Relaxed structures from a DFT study of the coincidence interface of NiAl(110) with O-terminated α-quartz SiO2(0001)

They can include metastable forms and reference structures, such as a clean host or a free molecule. Learned potentials proposed many of the starting structures, and made any amorphous part.

A slab (Al66Ni66O96Si40), relaxed in r2SCAN with the first 24 atoms held:
268
Lattice="8.5906 0 0 0 20.2483 0 0 0 29.8395" pbc="T T F"
Si 1.661 1.992 22.673
Si 5.957 4.523 22.673
Si 1.661 7.054 22.673
Si 5.957 9.585 22.673
Si 1.661 12.116 22.673
Si 5.957 14.647 22.673
Si 1.661 17.178 22.673
Si 5.957 19.709 22.673
O 1.901 0.489 23.312
O 6.196 3.02 23.312
O 1.901 5.551 23.312
O 6.196 8.082 23.312
O 1.901 10.613 23.312
O 6.196 13.144 23.312
O 1.901 15.675 23.312
O 6.196 18.206 23.312
O 5.451 0.489 23.84
O 1.155 3.02 23.84
O 5.451 5.551 23.84
O 1.155 8.082 23.84
O 5.451 10.613 23.84
O 1.155 13.144 23.84
O 5.451 15.675 23.84
O 1.155 18.206 23.84
Al 0.35 14.06 5.333
Al 3.222 14.06 5.332
Al 6.078 14.062 5.336
Al 0.363 18.156 5.347
Al 3.22 18.15 5.367
Al 6.068 18.161 5.378
Al 0.372 1.966 5.55
Al 0.357 9.998 5.478
Al 3.228 10 5.471
Al 6.092 9.997 5.468
Ni 1.781 16.112 5.475
Ni 4.652 16.111 5.481
Ni 7.508 16.115 5.482
Al 3.216 1.967 5.554
Al 6.079 1.969 5.574
Al 0.356 5.962 5.579
Al 3.228 5.962 5.573
Al 6.099 5.954 5.575
Ni 1.79 12.03 5.59
Ni 4.653 12.033 5.58
Ni 7.516 12.033 5.584
Ni 1.799 20.175 5.61
Ni 4.632 20.181 5.632
Ni 7.519 20.184 5.615
Ni 1.801 7.985 5.711
Ni 4.662 7.984 5.699
Ni 7.518 7.984 5.717
Ni 1.788 3.963 5.817
Ni 4.649 3.956 5.811
Ni 7.534 3.953 5.82
Ni 1.786 14.072 7.425
Ni 7.502 14.077 7.435
Al 0.35 16.093 7.389
Al 3.216 16.1 7.383
Al 6.069 16.105 7.402
Ni 7.538 18.113 7.447
Al 0.356 12.036 7.497
Al 3.223 12.048 7.499
Al 6.081 12.052 7.499
Ni 4.649 14.084 7.453
Ni 1.785 18.114 7.488
Ni 4.619 18.125 7.501
Al 0.362 20.16 7.508
Al 3.212 20.158 7.542
Al 6.08 20.169 7.516
Al 0.359 8.005 7.615
Al 3.248 8.004 7.613
Al 6.087 7.999 7.619
Ni 1.805 10.029 7.604
Ni 4.673 10.039 7.606
Ni 7.5 10.029 7.623
Ni 1.799 1.934 7.742
Ni 4.605 1.933 7.734
Ni 7.553 1.933 7.691
Al 0.375 3.949 7.74
Al 6.079 3.942 7.72
Al 3.221 3.953 7.725
Ni 1.793 5.99 7.708
Ni 4.671 5.975 7.685
Ni 7.523 5.968 7.724
Al 0.369 14.057 9.413
Al 3.213 14.112 9.44
Ni 1.775 16.081 9.354
Ni 4.614 16.133 9.423
Ni 7.512 16.064 9.409
Al 6.151 18.109 9.403
Ni 1.802 12.03 9.535
Ni 7.51 12.043 9.529
Ni 4.637 12.06 9.534
Al 6.044 14.092 9.452
Al 0.345 18.13 9.489
Ni 1.759 20.118 9.464
Ni 4.688 20.146 9.517
Ni 7.502 20.164 9.492
Ni 1.818 8.028 9.591
Ni 7.504 7.994 9.627
Al 0.336 10.033 9.604
Al 3.281 10.031 9.616
Al 3.144 18.117 9.554
Al 6.093 1.927 9.654
Ni 1.827 3.938 9.75
Ni 7.523 3.952 9.742
Al 0.376 5.975 9.738
Al 3.253 5.979 9.681
Al 6.081 5.962 9.709
Ni 4.693 8.007 9.667
Al 6.09 10.046 9.657
Al 0.397 1.897 9.798
Ni 4.613 3.918 9.773
Al 3.161 1.865 9.886
Ni 4.743 18.183 11.222
Ni 7.527 14.092 11.295
Ni 1.818 14.054 11.356
Ni 4.544 14.121 11.368
Ni 7.534 18.078 11.382
Ni 1.813 10.051 11.483
Al 0.425 16.108 11.454
Al 5.929 16.139 11.523
Ni 3.094 16.184 11.549
Ni 1.67 18.22 11.514
Ni 0.312 20.185 11.454
Ni 3.178 20.16 11.493
Ni 7.445 1.955 11.638
Ni 1.927 5.935 11.596
Al 0.46 7.976 11.626
Ni 7.555 10.039 11.641
Al 6.043 12.126 11.559
Al 6.111 20.085 11.592
Ni 4.774 1.924 11.657
Ni 4.656 5.927 11.697
Ni 7.461 6.067 11.684
Al 3.251 8.009 11.701
Al 6.067 8.092 11.708
Ni 4.716 10.109 11.742
Al 0.383 12.1 11.651
Al 3.196 12.067 11.651
Al 0.366 4.008 11.785
Al 6.082 3.994 11.786
Ni 1.666 1.981 12.036
Al 3.253 3.913 12.392
Al 3.559 17.883 13.112
Ni 7.282 15.309 13.198
Ni 7.381 12.813 13.288
Al 1.739 20.044 13.45
Ni 7.666 8.201 13.457
Al 2.157 14.972 13.479
Al 6.052 1.822 13.68
Al 1.623 9.58 13.68
Al 5.731 6.293 13.828
Al 5.386 10.804 14.227
Al 1.254 3.098 14.323
O 3.01 3.704 14.338
O 3.111 19.181 14.36
O 7.557 1.766 14.51
O 3.588 14.66 14.523
O 7.303 6.596 14.587
O 3.007 9.306 14.634
O 0.759 15.095 14.55
Al 5.293 15.664 14.601
O 4.463 17.242 14.645
O 0.398 4.554 14.651
O 0.211 9.641 14.683
O 6.995 11.522 14.694
O 4.415 12.156 14.707
O 0.604 19.944 14.744
O 4.632 7.202 14.753
O 6.988 16.278 14.827
O 4.883 1.977 14.908
Si 8.383 0.823 15.507
Si 4.105 3.228 15.502
Si 8.371 5.757 15.516
Si 3.961 8.395 15.539
Si 8.193 10.848 15.588
Si 4.033 13.43 15.55
Si 8.378 15.853 15.611
Si 3.95 18.51 15.616
O 5.181 9.577 15.835
O 0.981 2.016 15.902
O 5.123 4.457 15.869
O 0.888 6.833 16.012
O 0.711 11.957 15.996
O 5.331 14.434 16.036
O 5.133 19.467 16.078
O 0.565 17.134 16.185
O 7.52 0.221 16.712
O 7.521 5.137 16.741
O 3.02 13.032 16.702
O 3.269 2.759 16.796
O 3.225 7.828 16.839
O 7.807 14.895 16.793
O 3.054 17.881 16.758
O 7.51 10.196 16.884
Si 6.072 4.628 17.246
Si 1.8 7.189 17.33
Si 6.048 9.686 17.322
Si 1.688 12.268 17.297
Si 6.145 19.841 17.333
Si 1.875 2.177 17.357
Si 6.337 14.648 17.421
Si 1.652 17.32 17.39
O 1.913 0.693 17.938
O 6.177 3.175 17.908
O 6.08 8.208 17.891
O 1.975 10.84 17.965
O 1.911 15.865 18.015
O 2.015 5.791 18.084
O 6.243 13.227 18.093
O 5.712 15.927 18.149
O 6.404 18.44 18.063
O 5.419 5.717 18.218
O 1.111 8.337 18.213
O 5.352 10.784 18.248
O 5.455 0.694 18.258
O 1.176 3.279 18.26
O 1.073 13.338 18.309
O 1.106 18.448 18.366
Si 5.677 7.098 19.045
Si 1.444 9.704 19.043
Si 5.702 2.101 19.054
Si 1.444 4.661 19.115
Si 1.388 14.738 19.095
Si 5.809 17.302 19.076
Si 1.433 19.858 19.103
Si 5.659 12.12 19.153
O 4.356 17.731 19.612
O 0.048 0.114 19.707
O 4.296 2.559 19.67
O 0.022 5.096 19.692
O 4.308 7.559 19.72
O 0.057 10.175 19.69
O 4.264 12.652 19.705
O 8.574 15.224 19.695
O 6.861 1.954 20.14
O 6.885 6.975 20.079
O 2.612 9.486 20.107
O 2.643 19.661 20.118
O 2.56 4.42 20.219
O 6.8 11.913 20.231
O 2.555 14.553 20.166
O 6.85 17.085 20.25
Si 3.72 18.662 20.835
Si 7.972 1.029 20.894
Si 3.697 3.479 20.896
Si 7.981 6.053 20.865
Si 3.703 8.552 20.876
Si 8.004 11.052 20.914
Si 3.679 13.628 20.895
Si 7.988 16.147 20.924
O 4.871 4.42 21.436
O 0.566 6.983 21.434
O 4.884 9.498 21.415
O 0.557 12.04 21.446
O 4.879 14.557 21.415
O 0.568 17.094 21.445
O 4.892 19.583 21.416
O 0.553 1.964 21.454
O 3.005 17.721 21.904
O 7.3 0.06 21.964
O 3.038 2.513 21.977
O 7.293 5.119 21.956
O 3.014 7.639 21.982
O 7.357 10.088 22.003
O 3.022 12.688 21.994
O 7.338 15.178 22.001

A slab (Al66Ni66O96Si40), relaxed in r2SCAN with the first 24 atoms held:
268
Lattice="8.5906 0 0 0 20.2483 0 0 0 29.8395" pbc="T T F"
Si 1.661 1.992 22.673
Si 5.957 4.523 22.673
Si 1.661 7.054 22.673
Si 5.957 9.585 22.673
Si 1.661 12.116 22.673
Si 5.957 14.647 22.673
Si 1.661 17.178 22.673
Si 5.957 19.709 22.673
O 1.901 0.489 23.312
O 6.196 3.02 23.312
O 1.901 5.551 23.312
O 6.196 8.082 23.312
O 1.901 10.613 23.312
O 6.196 13.144 23.312
O 1.901 15.675 23.312
O 6.196 18.206 23.312
O 5.451 0.489 23.84
O 1.155 3.02 23.84
O 5.451 5.551 23.84
O 1.155 8.082 23.84
O 5.451 10.613 23.84
O 1.155 13.144 23.84
O 5.451 15.675 23.84
O 1.155 18.206 23.84
Al 0.285 18.599 5.314
Al 3.15 18.588 5.312
Al 6.013 18.604 5.331
Al 0.286 10.473 5.442
Al 3.16 10.475 5.437
Al 6.016 10.468 5.436
Al 0.279 14.511 5.359
Al 3.147 14.515 5.356
Al 6.015 14.515 5.352
Ni 1.739 0.37 5.534
Al 0.308 2.412 5.463
Al 3.149 2.414 5.47
Al 6.008 2.418 5.489
Al 0.287 6.421 5.475
Al 3.156 6.421 5.481
Al 6.024 6.412 5.48
Ni 1.694 16.559 5.474
Ni 4.594 16.556 5.467
Ni 7.445 16.561 5.484
Ni 4.568 0.376 5.559
Ni 7.448 0.384 5.553
Ni 4.585 8.444 5.62
Ni 7.452 8.446 5.625
Ni 1.727 8.454 5.625
Ni 1.718 12.496 5.614
Ni 4.588 12.5 5.601
Ni 7.441 12.493 5.605
Ni 1.721 4.416 5.722
Ni 4.574 4.41 5.726
Ni 7.464 4.403 5.718
Al 0.313 0.363 7.436
Al 3.142 16.547 7.352
Al 0.271 16.553 7.401
Al 6.015 16.564 7.395
Ni 1.718 18.568 7.425
Ni 4.562 18.577 7.422
Ni 7.461 18.585 7.429
Al 3.154 0.366 7.472
Al 5.998 0.38 7.457
Al 0.288 8.469 7.532
Al 3.173 8.465 7.534
Al 6.013 8.453 7.53
Al 0.274 12.499 7.516
Al 3.164 12.509 7.514
Al 6.014 12.508 7.522
Ni 1.708 14.524 7.474
Ni 4.595 14.54 7.48
Ni 7.427 14.536 7.486
Ni 4.539 2.4 7.649
Ni 7.494 2.374 7.592
Al 0.296 4.405 7.641
Al 3.134 4.411 7.644
Al 6.033 4.399 7.626
Ni 4.592 6.424 7.593
Ni 7.459 6.433 7.606
Ni 1.714 6.451 7.591
Ni 1.733 10.492 7.568
Ni 4.603 10.489 7.579
Ni 7.429 10.471 7.572
Ni 1.73 2.39 7.661
Ni 1.719 16.54 9.342
Ni 4.539 16.589 9.346
Ni 1.734 0.324 9.407
Ni 7.447 0.337 9.394
Ni 7.433 16.567 9.431
Al 6.028 18.587 9.384
Ni 4.593 0.388 9.49
Al 6.068 2.391 9.541
Ni 1.744 8.493 9.511
Ni 7.42 8.468 9.539
Ni 1.725 12.501 9.512
Al 0.243 14.54 9.483
Al 3.172 14.572 9.473
Al 6.001 14.564 9.522
Al 0.311 18.601 9.46
Al 3.114 18.576 9.451
Al 0.295 6.447 9.625
Al 3.153 6.431 9.573
Al 6.02 6.424 9.583
Ni 4.623 8.465 9.582
Al 0.269 10.502 9.568
Al 3.201 10.496 9.587
Al 6.023 10.51 9.618
Ni 4.594 12.521 9.558
Ni 7.427 12.509 9.557
Al 0.315 2.333 9.692
Ni 1.699 4.399 9.678
Ni 4.567 4.38 9.653
Ni 7.495 4.433 9.695
Al 3.094 2.345 9.788
Ni 4.58 18.754 11.237
Ni 1.73 14.465 11.328
Ni 7.463 18.545 11.327
Ni 0.254 0.386 11.394
Ni 1.759 18.717 11.432
Al 6.143 0.322 11.501
Ni 3.081 0.575 11.536
Ni 4.824 2.374 11.532
Ni 1.777 6.434 11.491
Ni 4.584 6.43 11.518
Al 0.367 8.464 11.518
Ni 1.734 10.532 11.486
Ni 4.536 14.522 11.451
Ni 7.413 14.694 11.479
Ni 3.056 16.548 11.526
Al 0.503 16.609 11.464
Al 5.698 16.636 11.456
Ni 7.419 2.496 11.574
Ni 7.384 6.56 11.569
Al 3.178 8.477 11.604
Ni 7.483 10.526 11.605
Al 3.13 12.509 11.631
Al 0.294 12.581 11.623
Al 6.036 12.613 11.637
Al 6.006 4.483 11.7
Al 6.002 8.579 11.662
Ni 4.667 10.576 11.682
Al 3.117 4.353 11.75
Ni 1.334 2.504 11.962
Al 0.205 4.636 12.212
Ni 7.34 16.927 12.981
Al 3.544 18.063 13.142
Ni 3.169 2.278 13.281
Ni 7.652 8.481 13.411
Al 1.746 0.063 13.453
Al 2.139 15.155 13.455
Al 6.133 2.274 13.583
Al 5.798 6.682 13.614
Al 1.645 9.851 13.655
Al 5.345 10.88 14.239
O 0.199 4.739 14.254
Al 0.999 3.138 14.421
O 2.977 19.261 14.412
O 3.576 14.732 14.471
O 7.534 2.118 14.629
O 4.742 2.166 14.636
O 7.256 6.861 14.605
O 3.011 9.382 14.562
O 0.215 9.71 14.631
O 0.85 15.163 14.614
Al 5.187 15.744 14.613
O 0.453 20.18 14.607
O 4.566 7.232 14.65
O 6.91 11.497 14.692
O 4.323 12.209 14.684
O 6.929 16.16 14.682
O 4.42 17.358 14.694
O 2.682 3.678 14.764
Si 8.269 5.863 15.384
Si 8.26 0.961 15.523
Si 3.925 8.424 15.471
Si 3.957 13.485 15.527
Si 8.313 15.807 15.548
Si 8.112 10.882 15.552
Si 3.96 3.189 15.651
Si 3.792 18.575 15.674
O 5.144 9.577 15.821
O 0.863 2.076 16.037
O 0.883 6.746 15.978
O 0.652 11.971 15.976
O 5.25 14.486 16.024
O 4.969 4.373 16.057
O 0.346 17.146 16.213
O 4.914 19.567 16.198
O 7.476 5.024 16.513
O 7.352 0.246 16.615
O 2.935 13.092 16.673
O 7.73 14.845 16.715
O 2.864 17.874 16.74
O 3.186 7.824 16.754
O 3.358 2.368 16.896
O 7.509 10.155 16.861
Si 6.09 4.578 17.255
Si 1.791 7.164 17.288
Si 6.038 9.671 17.292
Si 1.631 12.266 17.268
Si 1.862 2.073 17.432
Si 6.283 14.635 17.394
Si 1.482 17.279 17.385
Si 6.042 19.86 17.363
O 6.072 8.195 17.871
O 1.96 10.832 17.915
O 1.812 15.813 17.95
O 1.766 0.575 17.954
O 6.285 3.146 17.953
O 6.357 18.434 18.016
O 2.042 5.784 18.067
O 6.18 13.212 18.054
O 5.705 15.921 18.148
O 5.55 5.698 18.249
O 1.098 8.317 18.161
O 5.345 10.761 18.233
O 1.292 3.259 18.314
O 1.015 13.294 18.325
O 5.466 0.695 18.372
O 0.982 18.351 18.448
Si 1.45 9.685 18.996
Si 5.719 2.127 19.112
Si 1.473 4.678 19.128
Si 5.718 7.104 19.051
Si 5.654 12.095 19.134
Si 1.357 14.702 19.079
Si 5.804 17.3 19.064
Si 1.341 19.766 19.155
O 4.357 17.73 19.613
O 4.304 2.634 19.666
O 0.026 5.109 19.653
O 4.335 7.522 19.723
O 0.082 10.149 19.686
O 4.269 12.617 19.722
O 8.565 15.205 19.711
O 8.564 0.072 19.753
O 2.639 9.451 20.035
O 6.922 7.019 20.092
O 2.57 14.541 20.107
O 2.595 19.611 20.125
O 6.842 1.981 20.232
O 6.829 11.903 20.179
O 6.868 17.103 20.22
O 2.557 4.485 20.271
Si 3.716 18.652 20.841
Si 7.959 1.031 20.936
Si 3.688 3.516 20.915
Si 7.99 6.05 20.855
Si 3.712 8.536 20.856
Si 8.015 11.04 20.893
Si 3.681 13.625 20.88
Si 7.988 16.156 20.919
O 0.568 1.957 21.443
O 0.579 6.965 21.429
O 4.881 9.488 21.412
O 0.559 12.029 21.443
O 4.878 14.554 21.409
O 0.573 17.1 21.439
O 4.889 19.586 21.41
O 4.862 4.45 21.452
O 7.292 5.105 21.93
O 3.018 17.709 21.917
O 7.314 0.065 22.018
O 3.037 2.519 21.969
O 3.006 7.646 21.97
O 7.348 10.092 21.985
O 3.01 12.708 21.99
O 7.328 15.203 22.003

A slab (Al67Ni67O96Si40), relaxed in r2SCAN with the first 24 atoms held:
270
Lattice="8.5906 0 0 0 20.2483 0 0 0 29.8395" pbc="T T F"
Si 1.661 1.992 22.673
Si 5.957 4.523 22.673
Si 1.661 7.054 22.673
Si 5.957 9.585 22.673
Si 1.661 12.116 22.673
Si 5.957 14.647 22.673
Si 1.661 17.178 22.673
Si 5.957 19.709 22.673
O 1.901 0.489 23.312
O 6.196 3.02 23.312
O 1.901 5.551 23.312
O 6.196 8.082 23.312
O 1.901 10.613 23.312
O 6.196 13.144 23.312
O 1.901 15.675 23.312
O 6.196 18.206 23.312
O 5.451 0.489 23.84
O 1.155 3.02 23.84
O 5.451 5.551 23.84
O 1.155 8.082 23.84
O 5.451 10.613 23.84
O 1.155 13.144 23.84
O 5.451 15.675 23.84
O 1.155 18.206 23.84
Al 0.26 14.321 5.219
Al 3.138 14.317 5.214
Al 5.99 14.314 5.224
Al 3.131 10.245 5.348
Al 0.273 18.399 5.263
Al 3.136 18.393 5.28
Al 5.983 18.408 5.292
Al 0.292 2.204 5.416
Al 3.124 2.205 5.431
Al 5.988 2.208 5.445
Al 3.139 6.217 5.448
Al 0.269 10.244 5.354
Al 6.006 10.242 5.351
Ni 1.697 12.289 5.446
Ni 4.566 12.279 5.45
Ni 1.692 16.363 5.387
Ni 4.572 16.361 5.397
Ni 7.416 16.366 5.404
Ni 1.722 0.163 5.511
Ni 4.539 0.174 5.539
Ni 7.432 0.179 5.513
Al 0.268 6.214 5.456
Al 6.001 6.209 5.456
Ni 7.429 12.284 5.451
Ni 1.706 8.235 5.603
Ni 4.565 8.236 5.597
Ni 7.435 8.234 5.611
Ni 1.705 4.209 5.67
Ni 4.551 4.202 5.669
Ni 7.444 4.198 5.665
Ni 1.701 14.326 7.301
Ni 4.56 14.326 7.337
Ni 7.416 14.329 7.322
Al 0.264 16.346 7.306
Al 3.132 16.348 7.292
Al 5.981 16.356 7.325
Al 0.285 0.149 7.398
Al 5.99 0.161 7.415
Al 0.274 12.288 7.36
Al 3.126 12.296 7.358
Al 5.997 12.3 7.365
Ni 1.704 18.357 7.408
Ni 4.532 18.373 7.427
Ni 7.448 18.36 7.38
Al 3.123 0.154 7.464
Ni 7.48 2.176 7.534
Al 0.273 8.249 7.517
Al 5.994 8.249 7.509
Al 3.15 8.253 7.514
Ni 1.705 10.279 7.485
Ni 4.576 10.296 7.467
Ni 7.427 10.277 7.507
Ni 1.7 2.177 7.617
Ni 4.522 2.176 7.585
Al 0.281 4.206 7.584
Al 3.124 4.199 7.59
Al 5.997 4.196 7.565
Ni 1.707 6.24 7.578
Ni 4.567 6.222 7.576
Ni 7.432 6.222 7.595
Al 0.293 14.31 9.294
Al 3.121 14.35 9.317
Al 5.957 14.351 9.332
Ni 1.702 16.329 9.272
Ni 7.431 16.313 9.334
Ni 4.51 16.381 9.345
Al 6.054 18.347 9.345
Ni 1.649 0.113 9.391
Ni 4.621 0.142 9.449
Ni 7.437 0.142 9.355
Ni 1.711 12.27 9.404
Ni 4.539 12.31 9.379
Ni 7.444 12.302 9.374
Al 0.264 18.365 9.424
Al 6.057 2.169 9.473
Ni 7.406 8.24 9.527
Ni 1.728 8.252 9.523
Al 0.253 10.271 9.518
Al 3.172 10.277 9.482
Al 6.008 10.299 9.512
Al 3.064 18.379 9.482
Ni 4.543 4.15 9.618
Ni 1.701 4.204 9.611
Ni 7.444 4.229 9.58
Al 0.293 6.236 9.634
Al 3.147 6.212 9.581
Al 5.974 6.217 9.588
Ni 4.599 8.258 9.561
Al 0.289 2.149 9.664
Al 3.075 2.073 9.706
Ni 1.737 14.292 11.245
Ni 7.459 14.346 11.175
Ni 4.445 14.375 11.246
Ni 4.636 18.462 11.187
Al 5.977 12.429 11.342
Ni 7.451 18.275 11.323
Ni 0.169 0.161 11.375
Ni 4.803 2.095 11.441
Ni 1.746 10.289 11.422
Al 0.375 16.349 11.394
Al 5.818 16.39 11.448
Ni 1.608 18.489 11.449
Al 6.117 0.064 11.491
Ni 3.085 0.222 11.455
Ni 7.362 2.238 11.54
Al 0.33 8.239 11.548
Al 0.312 12.335 11.503
Al 3.116 12.316 11.51
Ni 2.997 16.41 11.487
Al 3.082 3.992 11.63
Al 6.009 4.238 11.626
Ni 1.857 6.205 11.644
Ni 7.343 6.335 11.559
Al 3.163 8.288 11.558
Al 5.986 8.372 11.596
Ni 7.424 10.325 11.557
Ni 4.623 10.377 11.553
Al 0.208 4.324 11.727
Ni 4.522 6.102 11.659
Ni 1.294 2.224 11.968
Ni 7.326 13.025 13.146
Ni 7.186 15.513 13.094
Al 3.483 18.012 13.092
Ni 3.176 2.036 13.194
Al 1.705 -0.002 13.437
Ni 7.534 8.48 13.422
Al 2.127 15.09 13.408
Al 5.926 2.134 13.548
Al 5.832 6.645 13.619
Al 1.625 9.716 13.63
Al 3.11 5.929 13.684
Al 5.531 11.259 13.699
Al 1.253 3.33 14.32
O 2.98 19.237 14.387
O 4.521 2.519 14.537
O 0.148 4.661 14.514
O 3.555 14.718 14.457
O 0.737 15.163 14.493
O 4.307 7.029 14.597
O 0.144 9.758 14.551
O 7.021 11.726 14.597
O 4.402 12.2 14.615
Al 5.24 15.749 14.577
O 4.413 17.336 14.613
O 0.431 20.169 14.592
O 7.163 1.847 14.674
O 7.168 6.813 14.728
O 2.879 9.221 14.672
O 2.798 4.487 14.816
O 6.947 16.338 14.803
Si 8.207 0.954 15.479
Si 8.249 5.851 15.5
Si 8.129 10.936 15.509
Si 4.004 13.468 15.47
Si 3.939 3.572 15.627
Si 3.873 8.353 15.558
Si 8.343 15.882 15.566
Si 3.876 18.575 15.612
O 0.795 2.156 15.908
O 5.146 9.285 15.935
O 0.891 6.813 15.956
O 0.692 11.974 15.969
O 5.288 14.477 15.982
O 5.105 4.545 16.111
O 5.036 19.569 16.074
O 0.529 17.15 16.177
O 3.004 13.033 16.622
O 7.49 0.207 16.709
O 7.773 14.896 16.729
O 3.171 2.727 16.75
O 7.545 5.182 16.788
O 3.213 7.661 16.834
O 7.425 10.223 16.753
O 3.021 17.897 16.759
Si 1.754 2.18 17.33
Si 1.749 7.144 17.327
Si 6.032 9.615 17.311
Si 1.685 12.27 17.254
Si 6.098 19.861 17.32
Si 6.143 4.656 17.399
Si 6.306 14.641 17.368
Si 1.619 17.32 17.382
O 1.832 0.68 17.867
O 1.976 10.839 17.922
O 6.276 3.178 17.994
O 6.25 8.216 18.036
O 6.205 13.206 18.015
O 1.896 15.864 17.993
O 6.33 18.432 18.005
O 1.924 5.747 18.081
O 5.697 15.909 18.131
O 1.108 8.341 18.174
O 5.342 10.747 18.218
O 5.446 0.714 18.275
O 1.129 3.247 18.321
O 1.086 13.336 18.279
O 5.518 5.721 18.402
O 1.07 18.433 18.374
Si 1.439 9.714 19.01
Si 5.795 17.29 19.049
Si 5.708 2.103 19.096
Si 5.654 12.095 19.099
Si 1.395 14.729 19.077
Si 1.413 19.856 19.076
Si 1.385 4.64 19.153
Si 5.727 7.145 19.16
O 4.356 17.714 19.62
O 0.046 0.118 19.714
O 4.291 2.603 19.656
O 8.552 5.1 19.714
O 4.309 7.609 19.72
O 0.053 10.186 19.653
O 4.272 12.636 19.684
O 8.586 15.207 19.693
O 2.59 9.497 20.092
O 2.573 14.544 20.135
O 2.66 19.674 20.056
O 6.825 1.921 20.216
O 2.528 4.436 20.239
O 6.81 11.922 20.173
O 6.875 17.091 20.192
O 6.861 7.023 20.269
Si 3.718 18.675 20.818
Si 7.974 1.011 20.92
Si 3.686 3.501 20.898
Si 7.977 6.048 20.927
Si 3.685 8.583 20.881
Si 7.997 11.058 20.884
Si 3.688 13.612 20.875
Si 7.99 16.147 20.903
O 4.87 4.437 21.434
O 0.591 6.969 21.43
O 4.86 9.525 21.433
O 0.551 12.03 21.446
O 4.879 14.541 21.414
O 0.566 17.088 21.444
O 4.894 19.59 21.407
O 0.551 1.963 21.458
O 2.988 17.752 21.893
O 7.325 0.027 21.989
O 3.037 2.52 21.971
O 7.329 5.085 22.011
O 3.009 7.656 21.983
O 7.34 10.093 21.969
O 3.015 12.682 21.974
O 7.324 15.194 21.985
